Relaxed structures from a DFT study of an O vacancy near the interface of ZrO2/SiO2 on Si(001)

They can include metastable forms and reference structures, such as a clean host or a free molecule. Learned potentials proposed many of the starting structures, and made any amorphous part.

A periodic cell (H8O259Si244Zr66), relaxed in HSE06:
577
Lattice="10.8885 10.8885 0 -10.8885 10.8885 0 1.0815 -0.3679 38.1182" pbc="T T T"
O -2.567 8.104 0.233
O -8.034 13.606 0.174
O 2.856 13.607 0.175
O -2.567 18.993 0.235
Si -1.426 9.258 0.291
Si -6.857 14.728 0.304
Si 4.034 14.729 0.305
Si -1.426 20.147 0.291
Si 1.596 1.718 0.434
Si 2.003 7.043 0.393
Si 1.597 12.607 0.434
Si 2.005 17.932 0.392
Si -3.687 6.965 0.518
Si -6.786 9.381 0.454
Si 4.102 9.38 0.455
Si -3.687 17.854 0.519
Si -1.712 3.565 0.643
Si -3.384 12.675 0.597
Si 7.506 12.676 0.597
Si -1.713 14.453 0.644
Si 0.242 8.137 1.572
Si -8.064 10.935 1.646
Si 2.825 10.935 1.647
Si 0.244 19.026 1.571
Si 3.023 5.449 1.736
Si -2.412 10.895 1.74
Si 8.478 10.896 1.74
Si -5.22 13.658 1.682
Si 5.671 13.66 1.683
Si 3.025 16.339 1.736
Si -2.582 5.378 1.825
Si -5.256 8.183 1.771
Si 5.632 8.183 1.772
Si -2.582 16.265 1.826
Si 0.101 2.75 1.874
Si 0.102 13.639 1.874
Si -1.107 6.785 3.021
Si -9.364 9.526 3.024
Si 1.523 9.527 3.023
Si -6.622 12.259 3.004
Si 4.267 12.26 3.003
Si -1.105 17.674 3.02
Si 1.556 4.149 3.089
Si -6.551 6.792 3.149
Si 4.335 6.791 3.148
Si -3.86 9.562 3.073
Si 7.029 9.563 3.072
Si 1.557 15.038 3.087
Si -1.108 1.285 3.215
Si -3.968 4.101 3.183
Si -1.108 12.173 3.213
Si -3.97 14.987 3.181
Si -7.98 8.183 4.41
Si -2.491 8.155 4.397
Si 2.905 8.183 4.409
Si -5.265 10.907 4.409
Si 5.625 10.909 4.409
Si -7.966 13.62 4.402
Si 2.923 13.622 4.401
Si -2.488 19.045 4.394
Si -2.543 2.702 4.46
Si 0.207 5.479 4.463
Si -10.637 10.829 4.52
Si 0.25 10.828 4.519
Si -2.544 13.588 4.458
Si 0.21 16.368 4.462
Si -5.249 5.462 4.561
Si -5.253 16.347 4.559
Si -1.162 4.085 5.8
Si 4.245 4.074 5.827
Si -3.839 6.83 5.837
Si 1.559 6.838 5.803
Si 7.05 6.828 5.826
Si -6.61 9.537 5.788
Si -1.161 9.49 5.817
Si 4.278 9.537 5.784
Si -3.913 12.244 5.802
Si 6.976 12.247 5.803
Si -9.289 12.254 5.814
Si 1.599 12.254 5.81
Si -1.161 14.972 5.794
Si 4.246 14.965 5.825
Si 1.563 17.726 5.802
Si -1.158 20.379 5.819
Si -2.534 10.876 7.137
Si 8.357 10.881 7.136
Si 0.207 2.723 7.161
Si -2.5 5.442 7.197
Si 2.901 5.466 7.157
Si -5.237 8.188 7.172
Si 0.196 8.153 7.188
Si 5.653 8.185 7.159
Si -7.944 10.9 7.189
Si 2.944 10.9 7.185
Si -5.258 13.608 7.163
Si 0.206 13.61 7.157
Si 5.631 13.615 7.163
Si -2.502 16.329 7.186
Si 2.905 16.355 7.159
Si 0.201 19.04 7.188
Si -1.182 1.356 8.502
Si -3.899 4.076 8.528
Si 1.555 4.112 8.519
Si -6.609 6.806 8.523
Si 4.285 6.803 8.511
Si -9.328 9.523 8.526
Si -3.87 9.547 8.536
Si 1.558 9.524 8.522
Si 7.019 9.543 8.522
Si -1.181 12.24 8.496
Si 4.305 12.267 8.546
Si -3.896 14.961 8.518
Si 1.556 14.999 8.513
Si -1.149 6.805 8.57
Si -6.581 12.263 8.553
Si -1.151 17.689 8.558
Si 2.949 2.783 9.868
Si -5.252 5.443 9.892
Si 0.213 5.444 9.92
Si 5.637 5.436 9.878
Si -7.956 8.175 9.896
Si -2.533 8.173 9.912
Si 2.939 8.174 9.878
Si 8.358 8.172 9.896
Si -5.202 10.916 9.91
Si 0.159 10.864 9.857
Si 5.687 10.913 9.889
Si 11.045 10.862 9.856
Si -2.55 13.583 9.876
Si 8.337 13.586 9.887
Si 2.945 13.669 9.866
Si 0.208 16.327 9.908
Si 1.55 1.378 11.094
Si 1.554 12.262 11.102
Si -1.216 4.091 11.216
Si 6.979 6.805 11.228
Si -6.545 9.528 11.227
Si 4.339 9.537 11.204
Si -1.198 14.954 11.202
Si 4.315 4.103 11.306
Si -3.919 6.816 11.255
Si 1.596 6.817 11.264
Si -1.193 9.536 11.296
Si 9.689 9.531 11.292
Si 7.015 12.233 11.325
Si -3.871 12.258 11.335
Si 4.304 14.993 11.303
Si 1.559 17.708 11.265
Si 0.161 2.664 12.444
Si -7.934 10.971 12.422
Si 2.96 10.967 12.429
Si 0.17 13.538 12.465
Si -2.565 5.462 12.604
Si 0.213 8.172 12.607
Si 5.661 8.178 12.622
Si -2.549 16.328 12.561
Si 2.953 16.406 12.643
Si 0.175 19.055 12.632
Si 2.99 5.517 12.662
Si -5.227 8.178 12.676
Si -2.571 10.846 12.734
Si 8.312 10.823 12.74
Si -5.211 13.642 12.721
Si 5.667 13.617 12.688
Si 1.522 4.047 13.725
Si 1.518 14.937 13.745
Si -9.252 9.617 13.762
Si 1.67 9.592 13.775
Si 9.759 12.23 13.929
Si -1.172 6.82 13.956
Si -6.623 12.199 13.951
Si -1.107 12.203 13.957
Si 4.27 12.199 13.955
Si -1.236 17.682 13.967
Si -6.665 6.93 14.1
Si 4.318 6.92 14.102
Si 6.994 15.016 14.06
Si -3.85 15.058 14.077
Si 6.974 9.413 14.175
Si -3.905 9.479 14.194
Si 2.609 2.519 15.079
Si 0.034 5.183 15.085
Si 2.615 13.408 15.102
Si 0.02 16.074 15.097
Si 0.528 0.221 15.156
Si -2.178 2.973 15.218
Si 3.288 8.764 15.247
Si 5.097 10.393 15.248
Si 0.564 11.067 15.192
Si -2.158 13.851 15.225
Si 6.11 5.989 15.348
Si -7.667 8.789 15.26
Si -5.824 10.4 15.269
Si -5.051 5.773 15.357
Si 7.995 7.617 15.474
Si -2.655 7.845 15.504
O 1.546 1.407 15.627
O 1.556 12.284 15.628
O -1.057 4.087 15.685
O -1.04 14.957 15.715
O -3.836 6.766 15.8
H 0.818 5.807 16.172
H 0.798 16.72 16.176
O 3.063 3.339 16.405
O 3.049 14.204 16.449
O 0.225 21.184 16.544
O 0.329 10.25 16.596
H 5.393 10.818 16.646
O -2.704 13.075 16.557
O 8.182 13.091 16.559
O 2.504 8.655 16.717
H -5.542 10.837 16.666
O 2.396 19.574 16.711
O 5.45 5.672 16.826
O 5.127 16.291 16.775
O -1.978 8.091 16.99
O -2.265 18.731 17.012
Si 1.174 20.297 17.529
Si 1.301 9.366 17.567
O -4.367 14.48 17.919
Si 2.635 3.441 17.96
O -0.836 5.934 18.047
Si 2.6 14.266 18.001
O 6.512 14.462 17.958
O 1.117 4.047 18.115
Si 5.42 4.748 18.144
Si -3.006 13.615 18.052
Si 7.894 13.625 18.059
O 1.089 14.884 18.136
O -0.843 16.791 18.067
Si -1.092 7.522 18.237
Si 5.331 15.539 18.18
Si -1.221 18.356 18.218
O 0.159 19.202 18.155
O 0.345 8.26 18.253
O -1.621 3.489 18.52
O 3.897 4.309 18.538
O -1.636 14.35 18.544
O 2.66 12.788 18.621
O -8.198 12.861 18.622
Si -0.353 4.518 18.687
O -9.031 10.325 18.681
O 1.979 10.262 18.731
O 3.848 15.077 18.673
Si -0.368 15.376 18.709
O -3.432 12.424 19.033
O 7.494 12.425 19.041
O -4.956 5.578 19.363
O 5.996 5.585 19.398
Si -8.848 11.699 19.532
Si 2.066 11.643 19.575
O -1.858 7.771 19.673
O -1.917 18.621 19.688
O 0.56 1.338 19.953
O -4.239 10.119 20.047
O 0.565 12.134 19.968
O 6.668 10.116 20.053
O -0.155 4.74 20.267
Si -3.36 11.47 20.323
Si 7.55 11.466 20.327
O -0.162 15.611 20.284
O -1.772 11.166 20.526
O 9.14 11.162 20.52
Si -4.51 5.21 20.878
O -7.969 11.482 20.869
O 2.942 11.477 20.918
Si -4.499 16.089 20.916
Si -0.487 1.056 21.127
O -3.061 4.564 21.145
Si -0.497 11.92 21.141
O -3.058 15.438 21.199
Si -1.683 8.012 21.273
Si -1.696 18.885 21.28
Zr -4.906 8.826 21.366
Zr 5.989 8.826 21.372
O -5.603 15.051 21.524
O 5.291 15.063 21.524
O -4.524 6.676 21.582
O 6.36 6.668 21.619
O -0.517 19.842 21.642
O -0.505 8.959 21.655
O -3.826 12.129 21.714
O 7.086 12.118 21.722
O 3.267 5.775 21.765
O 3.26 16.66 21.766
Zr -1.163 4.487 21.881
Zr -1.157 15.363 21.906
O -0.859 2.426 21.971
O -6.746 8.245 21.962
O 4.151 8.246 21.983
O -0.848 13.305 21.969
O -1.564 6.606 22.128
O -3.029 8.593 22.078
O 7.856 8.586 22.096
O -1.562 17.489 22.147
O 2.853 3.168 22.223
O 2.864 14.053 22.245
O 1.556 18.586 22.244
Si 3.897 4.379 22.284
O 1.559 7.694 22.255
Si 3.902 15.271 22.287
O 0.181 0.296 22.398
O 0.154 11.173 22.427
Si 3.027 7.196 22.48
Si 3.024 18.086 22.471
O -5.503 10.292 22.658
O 5.397 10.288 22.665
Zr -7.759 11.933 22.79
Zr 3.145 11.932 22.835
O 0.398 4.815 23.233
Zr 0.697 9.235 23.21
O 0.402 15.704 23.246
Zr 0.692 20.124 23.193
Zr -3.307 6.655 23.408
O -8.301 9.98 23.353
O 2.591 9.972 23.372
Zr -3.305 17.536 23.428
Zr -4.31 11.765 23.609
Zr 6.59 11.762 23.618
O -6.024 12.822 23.664
O 4.887 12.834 23.676
O 1.613 1.828 23.81
O 1.607 12.715 23.817
O 3.858 4.595 23.937
O -4.414 5.04 23.943
O 3.863 15.495 23.94
O -4.417 15.917 23.949
Zr -0.449 1.555 24.042
O -2.03 4.893 24.019
O -2.029 15.781 24.041
O 3.351 7.212 24.145
O -5.002 7.634 24.144
Zr -0.452 12.439 24.058
O -2.473 12.899 24.102
O 8.419 12.901 24.103
O 3.348 18.112 24.137
O 5.888 7.626 24.169
Zr -6.453 9.225 24.234
Zr 4.445 9.214 24.236
Zr 1.851 3.84 24.252
Zr 1.858 14.727 24.26
Zr -0.463 6.041 24.829
O 0.578 7.846 24.777
O 10.642 10.634 24.835
Zr -0.46 16.931 24.839
O 0.582 18.737 24.768
O -2.162 7.461 24.875
O -0.242 10.63 24.853
O -2.158 18.352 24.888
O -4.653 10.175 24.982
O 6.237 10.174 24.991
Zr 5.034 5.938 25.11
Zr 7.517 14.527 25.143
Zr 5.038 16.839 25.103
O -7.173 11.198 25.203
O 3.718 11.214 25.194
Zr -3.376 14.522 25.15
O 0.117 3.078 25.35
O 0.121 13.968 25.36
O 1.378 5.491 25.558
O -4.318 12.59 25.617
O 6.583 12.589 25.63
O 1.382 16.382 25.565
Zr -6.359 13.087 25.812
Zr 4.544 13.093 25.827
O 2.712 3.031 25.993
O 2.72 13.917 25.997
Zr 2.142 7.322 26.139
O -7.175 8.769 26.141
O 3.71 8.772 26.139
O -5.301 14.909 26.064
O 5.597 14.917 26.056
Zr 2.144 18.213 26.135
O -4.185 6.288 26.455
O 6.706 6.277 26.459
O 3.754 6.037 26.641
O -2.283 9.779 26.631
O 8.611 9.779 26.636
O 3.758 16.927 26.636
O -1.103 6.017 26.707
O -1.098 16.904 26.718
Zr -2.582 7.596 26.886
Zr 8.307 7.595 26.896
Zr -0.363 10.43 26.918
Zr 10.529 10.438 26.909
Zr -4.078 10.666 26.865
Zr 6.817 10.665 26.871
O 1.48 0.794 27.001
O -2.892 3.763 27.042
O 1.289 9.138 27.012
Zr -7.854 10.471 27.04
Zr 3.034 10.474 27.036
O 1.478 11.681 27.005
O -2.896 14.646 27.048
O 1.286 20.026 27.009
O -0.947 1.476 27.168
O -0.949 12.359 27.169
Zr 0.944 2.737 27.26
Zr 0.944 13.624 27.264
O -6.173 11.797 27.465
O 4.72 11.789 27.466
O -4.393 8.849 27.698
O 6.502 8.845 27.701
Zr -4.381 4.924 28.02
Zr -4.381 15.81 28.028
O -0.904 7.958 28.134
O -0.909 18.84 28.147
O 1.896 6.878 28.191
O 1.902 17.771 28.19
O -0.491 3.938 28.328
O -3.622 12.038 28.303
O 7.27 12.04 28.308
O -0.492 14.821 28.333
O 2.258 3.768 28.452
Zr -1.992 13.385 28.546
Zr 8.897 13.39 28.544
O 2.257 14.659 28.453
Zr 3.365 5.477 28.643
O -5.97 14.576 28.615
O 4.922 14.567 28.598
Zr 3.364 16.368 28.638
O -2.852 6.194 28.674
O -2.854 17.078 28.683
Zr -0.92 5.888 28.878
Zr -0.922 16.771 28.887
O -5.677 6.404 28.986
O 5.21 6.407 28.988
O -8.087 9.69 29.023
O 2.805 9.691 29.02
O -0.258 10.347 29.019
O 10.63 10.347 29.011
Zr 0.841 8.529 29.129
Zr 0.837 19.416 29.128
Zr -5.282 12.777 29.35
Zr 5.61 12.777 29.352
O 0.892 1.889 29.53
Zr -5.102 8.339 29.544
Zr 5.786 8.34 29.546
O 0.894 12.777 29.532
O -3.582 14.352 29.564
O 7.307 14.358 29.562
O -5.477 10.504 29.807
O 5.413 10.504 29.811
O -7.158 12.407 30.038
O 3.733 12.408 30.037
O 0.161 6.971 30.261
O 0.168 17.853 30.263
Zr 2.345 2.972 30.36
O -1.643 12.747 30.436
O 9.244 12.749 30.433
Zr 2.347 13.861 30.361
O 2.868 5.114 30.521
O 2.877 16.001 30.52
O -3.497 8.235 30.551
O 7.391 8.234 30.553
Zr -7.273 10.37 30.678
Zr 3.615 10.37 30.679
Zr 10.887 11.38 30.748
Zr 0.002 11.381 30.753
O -1.328 4.637 30.937
O -1.329 15.525 30.939
O 0.932 9.375 31.044
O 0.923 20.263 31.042
O -6.441 8.498 31.074
O 4.446 8.498 31.075
O -5.032 13.383 31.421
O 5.857 13.388 31.42
Zr -2.963 14.139 31.572
Zr 7.927 14.142 31.571
O 1.951 0.875 31.774
O 1.955 11.765 31.776
O 1.074 3.692 31.858
O 1.074 14.583 31.855
Si -3.169 8.428 32.119
Si 7.718 8.427 32.121
O 3.533 3.408 32.221
Si -0.293 4.504 32.157
O 3.532 14.296 32.224
Si -0.294 15.393 32.159
O -3.804 4.942 32.27
Zr 0.282 7.899 32.326
O -3.805 15.828 32.271
Zr 0.281 18.786 32.326
O 2.431 7.225 32.437
O -1.705 7.878 32.377
O 2.431 18.114 32.435
O -1.706 18.765 32.378
O -3.422 9.97 32.506
O 7.465 9.97 32.508
O -1.003 10.982 32.457
O 9.883 10.983 32.454
Zr 2.533 5.196 32.642
Zr 2.533 16.085 32.641
Si -6.051 13.494 32.688
Si 4.839 13.497 32.689
O 0.358 5.837 32.779
O -3.051 12.612 32.816
O 7.835 12.613 32.813
O 0.358 16.725 32.783
O -4.354 7.601 32.945
O 6.533 7.6 32.947
O -7.686 9.855 32.875
O 3.206 9.856 32.877
Si -2.469 11.146 33.113
Si 8.419 11.147 33.111
O -6.638 12.022 33.061
O 4.255 12.023 33.062
O 4.756 5.964 33.159
Zr -6.809 7.978 33.157
Zr 4.079 7.977 33.158
Si -8.147 11.38 33.161
Si 2.746 11.382 33.163
O 4.757 16.854 33.157
O -1.084 3.611 33.289
Si -4.487 5.955 33.29
Si 6.4 5.954 33.291
O -1.083 14.497 33.291
O -5.455 14.194 34.036
O 5.435 14.197 34.037
O 0.299 8.72 34.132
O 0.299 19.609 34.133
O 1.924 0.795 34.486
O 1.927 11.685 34.487
O 2.437 5.23 34.601
O 2.439 16.119 34.599
O -3.68 5.846 34.702
O -2.613 10.967 34.735
O 8.276 10.97 34.734
O -3.68 16.733 34.703
Si -0.882 3.445 34.941
Si -0.881 14.333 34.943
O 3.421 7.632 35.01
O 3.422 18.521 35.008
O 0.638 2.887 35.299
O 0.639 13.775 35.3
O -1.622 7.462 35.449
O -1.622 18.349 35.449
O 3.496 2.524 35.53
O -1.244 4.911 35.507
O -2.073 13.395 35.458
O 3.497 13.414 35.531
O 8.814 13.397 35.457
O -1.245 15.798 35.508
Si 1.967 1.943 35.639
Si 2.448 6.472 35.634
Si -0.133 8.141 35.567
Si 1.968 12.833 35.64
Si -5.769 13.674 35.564
Si 5.121 13.676 35.565
Si 2.449 17.36 35.633
Si -0.133 19.029 35.567
Si -2.394 6.059 35.68
O -4.67 12.461 35.705
O 6.218 12.463 35.705
Si -2.395 16.946 35.681
Si -3.059 12.137 35.755
Si 7.829 12.139 35.755
O 0.945 6.996 35.927
O 0.946 17.884 35.926
O -0.085 9.214 36.815
O -5.451 14.668 36.82
O 5.439 14.67 36.821
O -0.085 20.101 36.815
O 1.884 1.237 37.096
O 2.873 5.902 37.096
O 1.886 12.126 37.097
O 2.874 16.79 37.095
O -3.026 6 37.174
O -3.026 16.888 37.175
O -2.731 11.68 37.258
O 8.158 11.682 37.258
H -0.154 3.621 37.431
H -5.057 9.588 37.363
H 5.83 9.586 37.363
H -0.156 14.509 37.431
O -6.789 7.885 38.096
O 4.098 7.884 38.098
